Relaxed surfaces of CuNa3Ta3NbO12 (R3)

Miller indices refer to the conventional cell with roughly a = 5.5 Å, c = 26.9 Å. A slab's termination, or an adsorbate's site, needn't be the most stable one. Unless it was free, the lattice is the bulk crystal's, which may come from another functional.

A (10-11) slab (3 Cu, 9 Na, 3 Nb, 36 O and 9 Ta atoms), relaxed in r2SCAN with the first 20 atoms held:
60
Lattice="5.4073 0 0 -2.7036 9.2816 0 0 0 28.2875" pbc="T T F"
O 1.657 0.829 12.066
Ta 0 1.856 12.161
O 3.887 3.204 12.347
O 0.406 7.873 12.71
Na 2.704 7.593 12.766
O 1.116 3.322 13.039
Ta 2.704 4.375 13.315
O -1.176 5.712 13.532
Cu 2.704 1.08 13.877
O 4.809 1.138 13.875
O 1.56 5.824 14.187
Ta 0 6.912 14.465
O -1.562 8.209 14.683
Na 0 3.408 15.063
O 3.109 3.667 15.059
O 1.156 8.328 15.377
Nb 0 0.133 15.622
O 1.644 1.443 15.661
Na 2.704 5.902 16.221
O -0.384 6.167 16.195
O 3.285 0.213 6.535
Cu 1.957 8.488 7.212
O 1.022 2.457 7.467
Ta 2.568 1.379 7.767
Na -0.196 7.09 8.115
O 2.959 7.272 8.083
O 3.834 2.625 8.286
Ta 0.103 3.671 8.768
O 1.499 4.922 8.758
O 2.25 0.423 9.284
O -1.138 5.068 9.273
Ta 2.695 6.33 9.723
O 1.073 7.366 10.084
O 0.452 2.889 10.375
Na 2.77 3.082 10.45
O -1.523 7.532 10.712
O 4.307 0.658 11.141
Nb 0.044 8.703 11.074
O 2.389 5.311 11.447
Na -0.004 5.358 11.568
O 4.308 1.616 16.638
Ta 2.703 2.711 16.76
O 1.175 3.98 16.982
Na -0.008 8.231 17.339
O -2.284 8.703 17.315
O 3.786 4.041 17.729
Ta 0.004 5.102 18.076
O 1.458 6.587 18.191
Cu 0.052 1.27 18.422
O 1.967 1.787 18.403
O -1.185 6.578 18.798
Ta 2.685 7.556 19.306
O 4.218 0.027 19.432
O 0.346 4.5 19.743
Nb 2.575 0.873 19.98
Na 2.545 4.264 20.304
O -1.275 8.744 20.376
O 2.237 6.676 20.809
Na -0.065 6.524 20.939
O 2.774 2.094 21.219

A (10-17) slab (4 Cu, 12 Na, 4 Nb, 48 O and 12 Ta atoms), relaxed in r2SCAN with the first 30 atoms held:
80
Lattice="5.4073 0 0 -2.7036 14.2514 0 0 0 26.805" pbc="T T F"
Ta 2.704 5.015 11.35
O 1.528 3.496 11.416
O 2.105 10.894 11.634
Cu 0 10.852 11.673
O 4.263 4.005 11.843
O 1.183 0.818 12.138
Ta 0 2.337 12.117
O 0.406 8.199 12.397
O 3.819 1.356 12.589
Na 2.704 8.023 12.62
O -1.059 12.283 12.798
Ta 0 13.921 12.87
O 2.32 5.567 13.15
Na 0 5.382 13.342
O 1.657 13.078 13.463
Nb 2.704 11.26 13.617
O -1.562 9.734 13.682
O 0.405 2.927 13.904
Na 2.704 2.733 14.075
O 1.156 10.274 14.133
O -1.176 7.086 14.422
Ta 0 8.605 14.356
O 2.105 0.233 14.641
Cu 0 0.191 14.679
O 1.56 7.596 14.849
O 3.887 4.408 15.145
Ta 2.704 5.927 15.123
O 3.11 11.79 15.403
O 1.116 4.946 15.595
Na 0 11.613 15.626
O 2.876 5.205 6.565
O 4.035 2.407 7.285
Cu 3.878 6.374 7.548
Nb 2.789 3.751 7.655
O 1.087 2.981 7.853
Na 0.118 9.474 7.859
O 3.263 9.88 7.936
O 1.466 14.135 8.281
Ta -0.054 1.321 8.36
O 1.537 0.312 8.521
O -0.48 7.297 8.664
O 1.087 11.476 8.962
Ta 0.029 12.983 9.183
O 3.131 4.258 9.407
Na 0.033 4.509 9.636
Ta 2.782 10.262 9.609
O -1.575 12.09 9.565
O 1.508 8.824 9.845
O 5.035 1.898 10.085
Na 2.675 1.777 10.393
Nb 0.015 7.692 10.417
O -1.098 9.45 10.524
O 1.228 6.121 10.658
O 0.452 13.65 10.864
O 3.912 6.549 11.118
Na 2.708 13.199 11.174
O 4.357 1.586 15.822
Ta 0.021 3.247 15.89
Na 2.691 9.361 15.901
O -0.443 9.052 16.331
O 1.604 2.297 16.393
Nb 2.753 0.715 16.674
O 1.091 13.21 16.759
Na 0.039 6.433 16.86
O 3.113 6.698 16.969
O -1.547 13.864 17.261
Ta 2.656 12.398 17.502
O 1.615 10.507 17.618
O -0.45 3.717 17.658
Ta -0.003 9.646 18.02
O -1.025 11.193 18.051
O 3.152 1.087 18.388
Na 0.023 1.425 18.475
O 1.073 7.944 18.616
Ta 2.802 7.246 18.738
Cu 3.957 4.646 18.821
O -1.397 8.613 19.09
O 2.27 12.792 19.215
Na 0.009 13.168 19.165
O 2.962 5.801 19.841

A (10-14) slab (3 Cu, 9 Na, 3 Nb, 36 O and 9 Ta atoms), relaxed in r2SCAN with the first 20 atoms held:
60
Lattice="5.4073 0 0 0 11.0768 0 0 0 25.1767" pbc="T T F"
O 1.644 9.755 11.318
O 1.183 1.539 11.44
O 1.528 4.312 11.471
O 1.142 7.062 11.477
Ta 2.704 0.235 11.832
Ta 0 3.006 11.831
Ta 2.704 5.792 11.82
Nb 0 8.548 11.829
O 3.819 1.934 12.019
O 4.263 4.687 12.02
O 3.859 7.458 12.058
O 4.361 10.339 12.174
Cu 0 0.245 13.715
O 2.105 0.297 13.689
O 0.405 3.089 13.711
O 2.32 5.835 13.703
O 0.406 8.573 13.692
Na 2.704 2.856 13.823
Na 0 5.605 13.837
Na 2.704 8.342 13.859
O 3.972 10.116 7.348
O 4.085 1.801 7.392
O 4.013 4.57 7.38
O 4.121 7.329 7.388
O 1.408 1.913 7.807
O 1.286 4.701 7.832
Ta 2.745 0.43 7.916
Ta 5.335 3.194 7.892
O 1.229 10.242 7.897
Nb 2.793 5.959 7.959
Ta 5.245 8.774 8.016
O 1.418 7.512 8.2
O 3.092 0.495 9.707
O 5.035 3.201 9.693
O 3.157 5.835 9.725
Cu 2.145 8.607 9.746
O 4.714 8.866 9.755
Na 0.094 5.692 9.937
Na 0.034 0.207 9.965
Na 2.655 2.958 9.963
O 4.382 1.285 15.177
O 3.864 4.17 15.336
O 4.285 6.913 15.388
O 3.845 9.629 15.35
Ta 5.375 2.966 15.834
Nb 2.791 0.074 15.861
Ta 2.747 5.724 15.884
O 1.607 7.357 15.873
Ta 0.004 8.464 15.874
O 1.106 4.567 15.977
O 1.141 10.119 15.969
O 1.6 1.833 16.115
Cu 2.987 2.544 17.189
O 4.801 2.804 17.601
O 3.175 11.036 17.611
Na 0.065 0.362 17.685
O 3.059 5.828 17.659
Na 5.374 5.837 17.747
Na 2.797 8.415 17.731
O 5.115 8.357 17.663

A (01-12) slab (3 Cu, 9 Na, 3 Nb, 36 O and 9 Ta atoms), relaxed in r2SCAN with the first 25 atoms held:
60
Lattice="5.4073 0 0 0 9.6673 0 0 0 28.3355" pbc="T T F"
O 4.231 3.003 11.657
Na 0 0.248 11.902
Na 2.704 5.022 11.882
O 3.109 0.477 12.022
O 0.406 5.294 11.966
O 1.56 2.789 12.286
O 4.361 7.568 12.469
Ta 2.704 8.425 13.043
Ta 0 3.612 13.05
O 3.845 4.648 13.861
O 1.183 9.521 13.85
Na 2.704 1.885 14.11
O 5.023 2.131 14.214
Cu 0 6.924 14.18
O 2.105 6.975 14.206
O 1.156 4.42 14.527
O 3.819 9.294 14.514
Ta 0 0.42 15.26
Nb 2.704 5.258 15.261
O 4.348 6.39 15.921
O 1.528 1.491 16.089
Na 0 3.51 16.314
Na 2.704 8.403 16.334
O 3.11 3.782 16.398
O 0.405 8.632 16.454
Na 5.035 6.441 7.155
O 0.484 9.605 7.215
Cu 1.731 8.289 7.363
O 2.74 6.825 7.536
O 4.055 4.496 7.859
Ta 2.782 5.371 8.797
Ta 5.277 0.319 8.909
O 3.846 1.487 9.271
O 0.85 5.997 9.331
Na 5.337 3.721 9.593
O 2.239 3.67 9.82
O 4.883 8.472 9.823
O 1.156 1.108 10.002
O 3.738 6.041 10.223
Ta 2.715 2.045 10.846
Nb 0.103 6.803 10.891
O 1.587 7.842 11.533
O 4.264 1.251 16.74
O 1.629 6.139 16.758
Ta 0.078 6.952 17.459
Ta 2.683 1.982 17.561
O 3.777 7.836 18.142
O 1.137 3.029 18.368
O 2.219 0.445 18.54
O 4.895 5.368 18.496
Na 5.275 0.347 18.782
O 3.805 2.677 19.128
O 0.838 7.81 19.066
Nb 5.247 3.822 19.425
Ta 2.746 8.339 19.576
O 3.909 9.292 20.578
O 2.83 6.824 20.742
Cu 1.75 5.419 20.952
O 0.442 4.177 21.119
Na 5.041 7.35 21.196

A (1 0 -1 10) slab (5 Cu, 15 Na, 5 Nb, 60 O and 15 Ta atoms), relaxed in r2SCAN with the first 32 atoms held:
100
Lattice="5.4073 0 0 0 18.0932 0 0 0 26.7348" pbc="T T F"
Ta 2.704 1.269 11.702
Ta 0 10.327 11.683
O 1.644 17.735 11.903
O 4.231 8.84 12.001
O 0.405 4.653 12.181
O 3.11 13.642 12.186
O 1.56 9.414 12.337
O 4.361 0.536 12.427
Na 2.704 4.49 12.382
Na 0 13.505 12.436
Ta 2.704 7.814 12.884
Nb 0 16.863 12.88
O 3.887 6.32 13.158
O 1.142 15.369 13.198
Cu 0 2.084 13.4
O 2.105 2.119 13.355
O 5.023 11.171 13.367
O 1.116 6.925 13.513
Na 2.704 11.021 13.587
O 3.859 15.976 13.554
Ta 0 5.309 14.07
Ta 2.704 14.367 14.051
O 4.348 3.682 14.271
O 1.528 12.88 14.369
O 3.109 8.693 14.549
O 0.406 17.681 14.554
Na 0 8.53 14.75
O 4.263 13.454 14.705
O 1.657 4.576 14.795
Na 2.704 17.545 14.804
Nb 2.704 2.809 15.248
Ta 0 11.854 15.252
O 0.24 9.799 6.927
O 2.736 0.557 7.02
Na 0.039 5.026 7.545
O 3.147 5.269 7.547
Na 3.29 13.842 7.505
Cu 1.217 11.119 7.721
O 3.919 16.004 8.103
Na 2.869 2.862 8.156
O 1.08 7.1 8.249
Nb 5.404 8.589 8.293
Ta 2.706 17.477 8.333
O 3.678 7.96 8.583
O 2.206 12.295 8.643
O 0.913 16.902 8.571
O 5.11 2.99 8.681
Ta 2.77 6.102 9.112
Ta 5.306 15.404 9.521
Na 5.406 0.798 9.618
O 4.353 13.801 9.551
O 1.564 4.763 9.702
O 3.154 0.454 9.791
O 0.432 9.475 9.875
O 4.325 5.391 9.988
O 1.577 14.627 10.037
Na 2.72 9.322 10.188
Ta 5.396 3.714 10.356
Nb 2.698 12.74 10.426
O 1.221 2.224 10.842
O 3.854 11.288 10.803
O 2.37 7.156 11.046
O 4.615 16.225 11.008
Cu 2.358 16.056 11.118
O 3.849 2.805 11.177
O 1.16 11.909 11.197
Na 0.062 6.866 11.283
O 3.853 1.39 15.638
Cu 2.279 6.239 15.644
O 1.169 10.375 15.62
Na 0.055 15.358 15.583
O 4.645 6.101 15.828
O 2.365 15.121 15.765
O 1.175 2.007 15.958
O 3.826 11.006 15.964
Ta 2.723 9.461 16.513
Ta 0.006 0.392 16.587
Na 2.74 12.976 16.748
O 1.619 7.705 16.753
O 4.302 16.904 16.798
O 0.394 12.849 16.926
O 3.202 3.81 16.983
O 1.611 17.527 17.031
O 4.401 8.509 17.104
Na 0.029 3.346 17.383
Nb 5.313 6.896 17.355
Ta 2.79 16.257 17.877
O 5.082 1.268 18.123
O 2.247 10.143 18.132
O 0.981 5.364 18.212
O 3.751 14.425 18.283
Ta 2.762 4.809 18.497
O 1.209 15.148 18.521
O 3.983 6.258 18.647
Ta 0.049 13.742 18.56
Cu 1.318 11.271 19.173
O 3.122 17.139 19.356
Na 3.368 1.281 19.593
O 2.876 3.615 19.794
O 0.303 12.569 19.947
